Crystal record: MgAu4Sb2 (P42/mnm)

This crystal was built from MgCu4P2 (P42/mnm; itself a constructed crystal) by replacing Cu by Au, then replacing P by Sb.

Method
We optimised the atoms and lattice with plane-wave PBEsol in Quantum ESPRESSO, keeping the symmetry. We then ran the hybrid HSE06 (VASP) on the result. For comparison we relaxed it with the machine-learned potential MACE-MPA-0.

Computing times, on virtual CPUs of a shared Intel Xeon server
Method | k-points | One run
PBEsol (Quantum ESPRESSO) | 4×4×7 | 2.3 min on 8 CPUs
r2SCAN-L (VASP) | 4×4×7 | not given
HSE06 (VASP) | 4×4×6 | not given
MACE-MPA-0 | n/a | under 1 s on 1 CPU
One run is the wall time to compute the 14-atom cell from scratch, at fixed geometry with those k-points, plus any analysis of its bands, orbitals and charges, which differs between methods. HSE06 (VASP) takes its exact exchange from every second k-point along each axis.

An atom moved by 1.5 Å as the cell relaxed, so its bonds may not be those that it was built with. The cell's proportions changed by 24% as it relaxed. A machine-learned potential finds that this structure, once disturbed, distorts and gains at least 48 meV per atom. HSE06 tends to make a metal's bands too wide and its moments too large, so a GGA is often nearer to measurement. The density of states is a broadened average over interpolated bands, and can be 20% or more from the value at the Fermi level itself.

Properties
Formation energy (eV/atom): PBEsol gives −0.067, MACE-MPA-0 gives −0.088
Volume per atom (Å³): PBEsol gives 21.33, MACE-MPA-0 gives 22.55
Density of states within 0.4 eV of E_F (states/eV per atom): PBEsol gives 0.29, HSE06 gives 0.21

It has no band gap in PBEsol. It has none in HSE06 either. r2SCAN in the program VASP has no result, as it relaxes the crystal to another structure.

Stability
At 0 K, MACE-MPA-0 finds it unstable, with imaginary vibration at the zone centre (down to 77i cm⁻¹).

Structure
data_MgAu4Sb2
_symmetry_space_group_name_H-M 'P42/mnm'
_symmetry_Int_Tables_number 136
_cell_length_a 7.776
_cell_length_b 7.776
_cell_length_c 4.939
_cell_angle_alpha 90
_cell_angle_beta 90
_cell_angle_gamma 90
loop_
_atom_site_label
_atom_site_fract_x
_atom_site_fract_y
_atom_site_fract_z
Mg1 0 0 0
Sb1 0.2957 0.2957 0
Au1 0.0688 0.6644 0